Relaxed structures from a DFT study of NH2 adsorbed on Al/Ir-terminated IrAl(110)

They can include metastable forms and reference structures, such as a clean host or a free molecule. Learned potentials proposed many of the starting structures, and made any amorphous part.

A slab (Al32H2Ir32N), relaxed in rev-vdW-DF2 with the first 32 atoms held:
67
Lattice="10.4141 0 0 -3.4714 9.8185 0 0 0 22.5" pbc="T T F"
Ir 0.868 1.227 6
Al 3.471 1.227 6
Ir 6.075 1.227 6
Al 8.678 1.227 6
Al 0 3.682 6
Ir 2.603 3.682 6
Al 5.207 3.682 6
Ir 7.81 3.682 6
Ir -0.868 6.136 6
Al 1.736 6.136 6
Ir 4.339 6.136 6
Al 6.943 6.136 6
Al -1.736 8.591 6
Ir 0.868 8.591 6
Al 3.471 8.591 6
Ir 6.075 8.591 6
Al 0 0 8.126
Ir 2.603 0 8.126
Al 5.207 0 8.126
Ir 7.81 0 8.126
Ir -0.868 2.455 8.126
Al 1.736 2.455 8.126
Ir 4.339 2.455 8.126
Al 6.943 2.455 8.126
Al -1.736 4.909 8.126
Ir 0.868 4.909 8.126
Al 3.471 4.909 8.126
Ir 6.075 4.909 8.126
Ir -2.603 7.364 8.126
Al 0 7.364 8.126
Ir 2.603 7.364 8.126
Al 5.207 7.364 8.126
Ir 0.857 1.226 10.19
Ir 6.074 1.232 10.193
Ir 2.592 3.703 10.227
Ir 7.811 3.681 10.203
Ir -0.85 6.114 10.212
Ir 4.331 6.132 10.21
Ir 0.86 8.598 10.189
Ir 6.075 8.591 10.195
Al 3.469 1.231 10.256
Al 8.673 1.228 10.265
Al -0.001 3.691 10.306
Al 5.205 3.687 10.283
Al 1.737 6.14 10.287
Al 6.943 6.136 10.264
Al -1.738 8.584 10.273
Al 3.482 8.611 10.252
Ir 2.614 7.445 12.234
Ir 2.6 0.007 12.27
Ir 7.811 0.019 12.279
Ir 4.309 2.446 12.264
Ir 9.522 2.424 12.282
Ir 6.08 4.93 12.284
Ir 0.827 5.027 12.348
Ir 7.79 7.362 12.271
Al 1.7 2.423 12.388
Al 5.206 0.031 12.538
Al 6.911 2.46 12.521
Al -1.734 4.91 12.514
Al -0.029 7.42 12.493
Al 5.2 7.382 12.525
Al 6.932 9.794 12.531
Al 3.541 4.905 12.675
N 2.188 4.851 14.06
H 2.074 4.019 14.646
H 2.064 5.672 14.656

A slab (Al32H2Ir32N), relaxed in rev-vdW-DF2 with the first 32 atoms held:
67
Lattice="10.4141 0 0 -3.4714 9.8185 0 0 0 22.5" pbc="T T F"
Ir 0.868 1.227 6
Al 3.471 1.227 6
Ir 6.075 1.227 6
Al 8.678 1.227 6
Al 0 3.682 6
Ir 2.603 3.682 6
Al 5.207 3.682 6
Ir 7.81 3.682 6
Ir -0.868 6.136 6
Al 1.736 6.136 6
Ir 4.339 6.136 6
Al 6.943 6.136 6
Al -1.736 8.591 6
Ir 0.868 8.591 6
Al 3.471 8.591 6
Ir 6.075 8.591 6
Al 0 0 8.126
Ir 2.603 0 8.126
Al 5.207 0 8.126
Ir 7.81 0 8.126
Ir -0.868 2.455 8.126
Al 1.736 2.455 8.126
Ir 4.339 2.455 8.126
Al 6.943 2.455 8.126
Al -1.736 4.909 8.126
Ir 0.868 4.909 8.126
Al 3.471 4.909 8.126
Ir 6.075 4.909 8.126
Ir -2.603 7.364 8.126
Al 0 7.364 8.126
Ir 2.603 7.364 8.126
Al 5.207 7.364 8.126
Ir 0.867 1.228 10.194
Ir 6.074 1.228 10.2
Al -0.008 3.679 10.25
Ir 2.624 3.667 10.18
Ir 7.813 3.686 10.202
Al 1.735 6.146 10.25
Ir 4.338 6.137 10.194
Al 6.941 6.128 10.249
Al -1.728 8.595 10.249
Ir 0.865 8.588 10.202
Ir 6.053 8.606 10.18
Al 3.475 1.22 10.277
Al 8.674 1.235 10.277
Al 5.215 3.681 10.277
Ir -0.869 6.137 10.296
Al 3.462 8.592 10.277
Ir 0.996 4.819 12.216
Ir 7.678 7.457 12.215
Ir 7.793 0.013 12.279
Ir 4.355 2.443 12.279
Ir -0.865 2.491 12.272
Ir 6.106 4.925 12.271
Ir 2.57 7.348 12.272
Ir -0.873 9.784 12.271
Al 10.386 0.057 12.529
Al 1.762 2.4 12.53
Al 6.958 2.478 12.536
Al 3.532 4.903 12.529
Al 5.143 7.372 12.529
Al 1.719 9.797 12.535
Al -1.708 4.95 12.664
Al -0.03 7.324 12.666
N -0.875 6.141 14.087
H -0.204 5.666 14.707
H -1.551 6.619 14.699
